Relaxed structures: amorphous Ti50Si37Y13 oxide

A learned potential made each cell by melting and quenching, and DFT then relaxed it at 0 K.

A cell of the glass, with its volume free (O66Si13Ti17Y4), relaxed in r2SCAN+rVV10:
100
Lattice="10.8218 0 0 0 10.8218 0 0 0 10.8218" pbc="T T T"
O 7.191 9.906 0.111
O 3.343 0.718 0.364
O 3.24 3.271 0.372
O 7.826 4.826 0.403
O 1.291 9.854 0.384
O 1.024 1.698 0.577
O 3.94 9.184 0.633
Ti 7.081 3.186 0.802
O 5.652 1.346 0.857
O 0.489 6.452 0.86
O 9.594 10.299 0.953
O 0.283 3.86 1.242
Ti 4.137 2.1 1.514
Ti 7.708 6.472 1.487
Si 8.146 9.778 1.498
Ti 2.468 10.242 1.823
O 5.37 3.629 1.886
O 8.197 8.191 1.856
Ti 0.73 2.364 2.431
Ti 10.758 5.507 2.368
O 6.169 6.14 2.397
O 7.786 2.753 2.45
O 9.017 5.754 2.516
O 1.193 0.427 2.741
O 2.378 8.701 2.691
O 7.454 10.498 2.714
O 3.749 0.651 2.815
O 2.443 3.004 2.915
Si 5.488 4.82 3.026
O 3.934 5.1 3.39
O 0.667 6.726 3.49
O 0.165 4.021 3.632
Si 1.525 8.021 3.891
O 10.481 1.76 3.981
Si 3.064 3.952 4.123
Ti 7.333 2.682 4.201
O 6.261 4.194 4.289
O 5.75 1.387 4.373
O 0.566 9.165 4.51
Y 6.604 10.12 4.639
Ti 0.593 0.176 4.744
Ti 4.003 0.913 4.686
Si 10.299 3.19 4.884
O 2.649 7.497 4.928
O 8.746 3.559 5.035
O 8.113 1.077 5.076
O 3.763 2.873 5.098
O 2.209 4.787 5.229
O 2.108 0.939 5.298
O 4.334 9.989 5.252
Si 2.671 6.222 5.918
O 8.401 9.342 5.885
O 4.295 6 6.149
O 0.331 3.099 6.218
O 6.429 7.775 6.215
O 10.422 0.202 6.266
Ti 8.651 0.366 6.588
O 6.528 0.013 6.844
Y 2.329 2.788 6.889
Si 7.887 8.197 6.889
O 4.001 0.929 7.001
Si 5.256 6.94 7.032
O 1.846 9.421 6.968
O 5.978 2.62 7.139
O 1.694 6.422 7.137
Ti 3.489 9.742 7.1
O 8.991 7.068 7.168
Si 5.564 1.097 7.514
O 4.226 8.028 7.704
Y 0.307 7.933 7.781
O 6.162 5.955 7.989
O 8.675 1.427 8.056
Ti 5.878 4.057 8.234
O 3.935 4.161 8.262
O 7.67 8.877 8.366
O 7.861 3.888 8.494
O 1.936 2.153 9.001
O 5.514 0.884 9.125
Si 8.733 2.623 9.102
Y 8.524 5.873 9.065
O 10.624 6.124 9.121
O 3.23 10.147 9.072
O 0.158 0.124 9.386
O 10.201 3.246 9.446
O 5.452 8.971 9.601
O 1.895 7.61 9.655
O 10.082 8.576 9.733
Ti 1.893 0.515 9.822
Si 7.024 8.698 9.83
O 5.656 3.873 10.036
O 1.869 4.932 10.001
Ti 3.708 8.125 9.975
Ti 3.841 4.596 10.06
Si 1.003 6.33 10.169
Ti 0.933 3.233 10.392
O 4.175 6.407 10.364
O 7.394 7.241 10.418
O 8.039 2.156 10.494
Ti 5.01 10.72 10.543
Si 10.576 9.839 10.555

A cell of the glass, with its volume free (O64Si12Ti17Y4), relaxed in r2SCAN+rVV10:
97
Lattice="10.4474 0 0 0 10.4474 0 0 0 10.4474" pbc="T T T"
O 9.668 4.032 0.111
O 4.514 10.418 0.099
O 3.376 2.53 0.349
O 2.223 5.804 0.341
O 7.742 2.201 0.581
Ti 0.859 10.043 0.611
O 7.247 4.807 0.776
Y 5.484 1.906 0.916
Si 8.368 3.676 1.034
O 9.474 7.509 1.047
O 3.726 7.722 0.953
O 9.725 0.458 1.103
O 6.254 7.505 1.067
Ti 2.765 4.151 1.236
Ti 5.383 9.183 1.214
O 1.425 8.678 1.732
O 4.725 3.846 1.887
Ti 2.308 6.937 1.916
O 1.588 0.623 1.982
O 6.461 10.408 2.017
O 1.427 3.454 2.113
O 8.889 3.624 2.574
Si 9.648 7.142 2.615
O 4.158 9.695 2.602
O 2.938 5.377 2.686
Y 10.216 1.811 2.837
O 0.591 6.303 2.769
O 8.379 6.211 2.944
Ti 2.486 9.812 3.076
Si 5.034 4.393 3.393
O 5.369 1.54 3.579
O 2.976 7.772 3.639
O 8.392 0.941 3.687
O 5.045 5.992 3.704
O 9.724 8.347 3.674
Ti 6.842 0.232 3.87
O 6.522 3.974 3.868
Ti 8.078 4.897 4.112
O 2.813 0.984 4.207
Y 1.408 4.69 4.151
O 3.878 3.56 4.303
O 6.9 8.855 4.336
Si 4.108 1.94 4.47
O 0.582 2.719 4.595
Si 4.03 6.933 4.551
O 1.362 9.681 4.697
O 9.445 4.638 5.309
O 3.039 5.978 5.437
O 7.38 6.304 5.382
Ti 10.32 8.762 5.375
Si 6.629 7.778 5.501
O 4.988 7.694 5.597
O 6.703 0.746 5.937
O 9.013 9.853 5.856
Ti 2.203 0.299 6.109
O 4.082 1.604 6.06
Ti 0.099 2.943 6.326
O 0.084 7.145 6.306
O 9.017 1.987 6.422
O 1.706 4.238 6.462
Si 8.212 0.612 6.568
O 6.261 3.208 6.761
O 1.234 1.577 6.885
Si 2.898 5.219 6.902
O 7.174 8.174 6.998
O 0.834 9.393 7.083
O 3.271 9.645 7.062
Y 8.739 5.933 7.206
Ti 5.398 1.665 7.334
O 4.267 4.616 7.497
O 9.889 4.115 7.909
Ti 1.13 7.841 7.895
Si 5.761 4.125 8.037
O 2.512 6.42 7.954
O 7.975 0.17 8.13
O 5.456 10.387 8.086
O 3.585 1.468 8.408
O 6.836 5.284 8.386
Ti 6.636 9.085 8.562
O 10.239 6.973 8.912
Ti 3.659 9.895 8.859
O 5.634 2.84 9.066
O 4.914 8.212 9.064
O 9.692 1.798 9.196
Si 10.266 3.3 9.249
O 2.275 8.499 9.314
O 1.458 3.182 9.355
O 7.83 7.443 9.385
Si 2.541 1.976 9.529
Ti 3.544 6.94 9.735
O 9.841 9.364 9.726
O 1.884 0.496 9.767
Si 9.308 7.84 9.946
Ti 8.595 0.581 10.034
O 4.803 5.645 9.979
O 7.12 9.826 10.214
Ti 6.527 6.2 10.32

A cell of the glass, with its volume free (O66Si13Ti17Y4), relaxed in r2SCAN+rVV10:
100
Lattice="10.8887 0 0 0 10.8887 0 0 0 10.8887" pbc="T T T"
Si 4.518 5.144 0.025
Ti 1.479 5.759 0.098
O 9.734 0.941 0.341
O 2.332 7.465 0.541
O 3.861 0.94 0.73
O 4.965 9.18 0.806
O 7.197 10.709 0.846
O 10.81 6.824 0.886
Si 6.583 9.175 0.89
Y 5.676 2.176 1.046
O 10.217 9.36 1.282
O 8.496 5.566 1.438
O 1.084 1.483 1.6
O 4.278 4.808 1.645
Ti 0.936 8.394 1.633
O 1.577 5.125 1.912
Ti 2.953 0.597 2.133
O 1.569 10.062 2.081
Ti 10.577 0.028 2.169
O 7.014 3.258 2.297
O 6.884 8.397 2.251
Si 7.732 4.658 2.553
Si 3.017 5.05 2.67
O 9.231 1.226 2.796
Y 10.43 5.827 2.833
O 4.233 1.897 3.08
O 0.904 7.6 3.231
O 3.856 10.195 3.177
O 6.839 5.738 3.389
O 8.993 4.203 3.55
O 3.273 6.415 3.476
O 2.758 3.844 3.726
Ti 7.27 7.443 3.698
O 9.13 7.605 3.844
O 10.349 10.071 3.856
Ti 8.706 2.352 4.046
Si 3.973 2.935 4.273
O 7.682 9.577 4.452
Si 9.299 9.126 4.584
Si 3.549 9.908 4.724
O 5.142 3.927 4.788
O 0.456 5.573 4.827
Ti 2.1 6.944 4.761
O 7.218 1.89 5.089
O 2.716 8.578 5.08
O 2.556 0.211 5.244
O 9.934 2.189 5.3
O 6.594 7.482 5.434
O 4.963 9.871 5.573
O 3.658 2.358 5.828
Ti 6.636 9.384 5.985
O 3.024 6.123 6.107
O 9.439 8.951 6.17
Si 10.584 5.7 6.252
O 8.99 6.058 6.291
Si 2.631 1.224 6.496
Ti 5.093 3.698 6.616
Si 7.236 1.586 6.679
O 0.539 7.05 6.744
O 1.284 1.97 6.86
O 6.678 4.639 6.861
Ti 7.288 6.359 6.901
O 7.36 10.862 6.898
Ti 10.341 1.932 7.101
O 10.778 4.414 7.222
O 10.115 0.213 7.432
O 5.895 2.224 7.43
O 8.392 2.393 7.485
Si 3.722 6.223 7.553
O 5.238 6.843 7.566
O 7.284 8.451 7.639
O 3.205 0.49 7.84
O 4.065 4.61 7.816
Ti 9.089 9.661 7.902
O 1.364 9.528 8.072
Ti 0.917 7.776 8.324
O 2.774 7.125 8.546
O 7.436 6.187 8.779
O 10 8.304 8.867
Si 2.204 10.644 8.918
O 10.414 2.447 9.021
Y 7.255 3.719 8.997
Ti 6.164 7.726 9.04
Ti 10.654 4.251 9.11
O 4.9 8.934 9.105
O 0.451 6.116 9.403
O 8.378 10.521 9.383
O 1.429 0.937 9.71
O 9.073 4.656 9.754
O 2.72 9.764 10.168
O 7.365 1.958 10.407
O 3.007 5.014 10.352
Y 9.047 6.813 10.445
O 5.552 3.971 10.487
O 5.007 6.644 10.469
Ti 3.829 8.404 10.533
Si 8.221 0.598 10.64
O 7.258 8.265 10.585
O 0.681 3.84 10.731
Ti 0.421 1.938 10.771

A cell of the glass, with its volume free (O67Si12Ti17Y6), relaxed in r2SCAN+rVV10:
102
Lattice="10.7802 0 0 0 10.7802 0 0 0 10.7802" pbc="T T T"
O 1.495 0.042 0.118
O 9.528 6.841 0.057
O 8.405 9.273 0.062
O 6.857 2.429 0.186
O 0.654 3.609 0.189
Y 0.728 8.507 0.214
Ti 5.021 3.052 0.339
O 4.248 6.177 0.392
O 4.492 1.202 0.469
Si 5.212 10.574 0.855
Y 8.902 2.425 0.996
Y 2.433 4.948 1.245
Si 5.583 6.644 1.213
O 2.36 8.162 1.581
O 6.611 10.63 1.606
O 8.641 4.678 1.701
O 7.89 7.558 1.744
Y 2.483 1.128 1.793
Ti 8.233 9.697 1.839
O 4.405 3.668 1.921
Ti 9.476 6.132 1.867
O 4 10.154 1.9
O 9.244 0.383 2.006
O 10.285 8.569 2.034
O 5.102 7.908 2.163
O 6.071 5.612 2.339
O 0.389 5.233 2.352
Si 3.635 8.64 2.393
O 10.159 2.626 2.809
O 1.904 3.138 2.815
O 1.015 10.573 2.866
Si 0.443 3.803 3.165
Si 0.241 9.203 3.335
O 3.113 5.93 3.438
O 6.586 3.011 3.496
Ti 5.192 4.227 3.556
O 7.513 9.279 3.732
Ti 10.292 0.904 3.829
Y 7.067 7.094 3.795
O 9.203 6.601 3.878
O 3.189 0.766 3.953
O 3.346 8.731 3.991
O 0.859 7.947 4.177
O 8.347 1.188 4.407
O 9.984 9.931 4.362
O 4.04 3.358 4.6
O 0.23 4.183 4.707
Ti 2.585 7.025 4.683
Si 7.392 2.469 4.774
O 0.784 1.585 4.871
O 5.833 5.476 4.881
Ti 2.63 2.233 5.032
Ti 7.121 10.48 5.002
O 5.335 10.106 5.186
Ti 10.307 6.939 5.314
Ti 3.567 10.375 5.33
O 8.212 3.671 5.404
O 6.407 1.635 5.789
O 1.236 6.239 5.895
O 3.88 7.024 5.983
O 6.971 7.442 6.148
O 3.375 1.177 6.37
O 2.187 3.564 6.438
Ti 0.657 4.48 6.445
O 9.735 8.22 6.429
O 2.325 9.353 6.443
O 9.579 5.612 6.47
Ti 5.427 6.321 6.452
O 7.656 10.111 6.692
Si 8.785 4.23 6.805
Ti 8.124 8.374 7.227
O 10.07 3.325 7.282
Ti 6.244 1.034 7.598
O 5.084 5.044 7.661
O 7.577 4.418 7.817
Si 1.857 9.083 7.95
O 5.315 10.261 8
Y 3.367 3.207 8.239
O 7.72 1.578 8.38
O 1.211 7.618 8.364
O 5.346 2.321 8.496
O 0.816 4.896 8.465
O 5.207 7.62 8.451
O 0.731 10.11 8.582
O 1.542 1.959 8.837
O 3.147 5.715 8.844
O 8.091 7.783 8.898
Si 4.744 9.118 8.953
O 3.118 9.165 8.993
Si 1.62 6.182 9.065
Ti 7.241 3.208 9.228
Ti 4.952 5.947 9.347
Ti 10.755 3.249 9.421
Si 0.825 0.674 9.555
O 8.955 3.588 9.857
O 10.197 1.384 9.955
O 5.871 4.44 10.007
O 3.382 3.473 10.413
O 5.238 9.455 10.462
O 1.393 6.416 10.631
Si 8.097 7.656 10.612
O 6.536 6.919 10.662

A cell of the glass, with its volume free (O66Si13Ti17Y4), relaxed in r2SCAN+rVV10:
100
Lattice="10.831 0 0 0 10.831 0 0 0 10.831" pbc="T T T"
O 1.154 9.248 0.08
Ti 5.9 1.822 0.218
O 6.586 8.358 0.312
Y 3.044 7.988 0.576
Si 1.73 10.7 0.601
O 5.824 0.09 0.836
O 1.818 3.236 0.765
O 7.276 5.658 0.771
O 1.691 6.214 0.814
Y 9.367 1.242 0.984
O 7.493 2.622 1.043
O 5.138 3.342 1.188
Si 6.847 9.694 1.208
O 8.329 10.239 1.244
O 3.08 10.177 1.352
O 0.677 0.653 1.531
Ti 9.257 5.677 1.495
Ti 6.574 4.074 1.867
O 9.452 7.384 1.886
Ti 1.667 4.581 1.967
O 10.722 4.987 2.415
O 3.217 5.195 2.603
O 3.898 7.79 2.59
O 6.292 9.154 2.686
O 8.315 4.819 2.904
O 5.652 5.704 2.973
O 0.593 9.411 3.014
O 9.985 1.721 3.098
Si 4.157 6.325 3.244
Ti 10.053 8.338 3.367
Ti 0.449 0.409 3.45
O 1.467 3.416 3.494
Y 4.081 10.095 3.509
O 6.53 3.424 3.685
O 2.235 0.933 3.802
O 8.615 9.313 3.887
O 5.51 0.867 3.959
Si 7.149 8.672 3.991
Y 10.03 3.683 4.144
O 7.336 7.103 4.32
Ti 6.949 5.334 4.434
Si 2.317 2.435 4.467
O 3.833 2.898 4.702
O 10.465 7.27 4.735
Ti 5.568 2.353 4.808
O 3.758 6.498 4.816
O 10.53 10.784 5.081
O 6.222 9.275 5.166
O 8.925 2.036 5.584
O 8.34 4.639 5.553
O 3.606 10.188 5.564
O 0.396 4.95 5.708
O 5.61 4.985 5.674
O 1.382 2.469 5.806
Si 9.468 0.58 6.103
Si 4.166 5.64 6.125
Ti 0.063 6.637 6.369
O 8.148 10.544 6.435
O 6.424 2.447 6.596
Si 6.827 9.664 6.633
O 2.977 4.628 6.673
Ti 8.198 3.349 6.793
O 1.613 7.527 6.791
Ti 1.304 3.885 6.998
Si 4.034 10.553 7.045
O 3.915 1.321 7.436
O 10.031 3.378 7.381
O 4.414 6.561 7.441
O 9.41 6.935 7.386
O 7.175 8.289 7.363
O 5.649 10.435 7.397
O 10.249 0.764 7.509
O 3.304 9.475 8.04
Si 2.066 8.431 8.065
Ti 5.348 2.252 8.21
O 0.468 5.236 8.326
Si 8.362 7.753 8.316
O 0.764 9.353 8.398
O 1.471 2.674 8.531
O 5.139 4.08 8.494
O 7.986 4.072 8.512
Ti 0.205 1.225 9.015
Ti 4.215 5.537 8.954
Ti 9.682 4.092 9.054
O 9.042 8.994 9.08
O 7.594 6.745 9.338
O 2.417 7.336 9.277
O 6.642 1.699 9.385
O 2.756 4.677 9.644
Si 10.602 9.158 9.709
O 9.975 2.448 9.938
O 4.292 2.096 9.985
Ti 2.605 2.802 10.037
Ti 0.894 6.103 9.961
O 10.667 7.498 9.977
O 1.899 0.88 10.135
O 10.266 10.768 10.129
O 5.035 6.492 10.372
Si 6.633 6.82 10.628
O 10.084 5.095 10.669

A cell of the glass, with its volume free (O66Si13Ti17Y4), relaxed in r2SCAN+rVV10:
100
Lattice="10.89 0 0 0 10.89 0 0 0 10.89" pbc="T T T"
O 0.734 0.852 0.09
Y 6.88 6.859 0.123
Si 4.83 4.323 0.219
O 8.975 1.319 0.418
Ti 2.044 10.363 0.451
Y 10.232 5.057 0.707
O 6.589 1.811 0.939
O 2.037 3.096 1.282
O 8.376 5.987 1.351
O 3.79 7.779 1.419
O 8.484 3.57 1.477
O 0.842 9.433 1.491
O 3.55 10.648 1.507
O 4.54 3.905 1.793
O 6.698 8.304 1.93
O 0.03 6.884 2.055
Ti 8.221 1.769 2.229
O 5.949 5.959 2.174
Si 10.873 8.481 2.443
Ti 7.424 4.906 2.482
Ti 2.951 3.746 2.619
Ti 5.04 7.618 2.707
O 9.391 9.006 2.715
O 9.995 1.871 2.856
O 2.392 5.458 2.942
O 7.568 0.255 3.009
O 10.806 4.453 3.108
Ti 7.646 9.332 3.136
Si 3.921 10.499 3.105
O 7.009 2.995 3.347
O 4.592 1.061 3.38
O 5.052 9.403 3.393
Ti 0.861 6.065 3.592
Si 10.806 2.928 3.735
O 0.857 8.253 3.867
O 2.562 10.236 3.943
O 1.559 2.618 3.968
O 8.009 5.466 4.103
Ti 5.538 2.328 4.204
O 4.369 6.996 4.285
O 3.884 3.333 4.431
O 7.538 8.795 4.86
Si 1.478 9.463 4.892
O 10.142 2.903 5.186
Si 2.595 2.73 5.284
O 0.976 6.03 5.393
O 0.263 10.372 5.384
Si 7.475 5.364 5.63
O 5.852 5.421 5.73
O 6.037 1.743 5.763
Si 4.744 6.628 5.804
O 2.902 1.378 6.062
O 2.057 3.868 6.242
O 7.871 3.928 6.246
O 2.218 8.74 6.154
Si 9.162 2.998 6.451
O 8.134 6.576 6.453
Si 1.938 5.441 6.573
O 3.424 6.088 6.561
O 5.459 7.89 6.585
Ti 7.536 8.272 6.61
O 8.606 1.518 6.862
Y 10.217 10.785 7.272
Ti 6.582 1.128 7.426
O 6.613 10.241 7.383
O 10.158 3.729 7.515
O 8.89 9.066 7.511
Ti 3.062 1.002 7.89
O 1.288 5.58 8.024
Ti 2.246 9.042 7.979
O 3.905 10.046 7.981
O 1.471 10.681 7.984
O 4.873 1.427 8.171
Ti 5.263 8.835 8.348
O 2.175 2.476 8.473
O 0.782 8.041 8.467
O 6.939 7.821 8.637
O 3.952 7.677 8.895
O 10.3 1.697 8.985
Si 10.321 3.336 9.056
Si 0.638 6.577 9.14
O 7.081 1.741 9.222
Ti 7.991 9.272 9.386
O 9.649 10.331 9.558
O 10.123 6.169 9.733
O 9.003 3.811 9.865
O 6.071 9.756 9.896
O 3.022 0.79 10.104
O 0.62 3.692 10.101
O 2.464 9.078 10.205
Si 10.134 0.76 10.339
Ti 2.213 2.497 10.293
O 4.032 3.152 10.318
Y 5.209 0.837 10.436
O 1.669 6.436 10.465
Ti 7.599 2.827 10.62
Ti 3.233 7.294 10.614
O 4.473 5.842 10.689
O 8.396 8.373 10.746
O 6.432 4.34 10.763
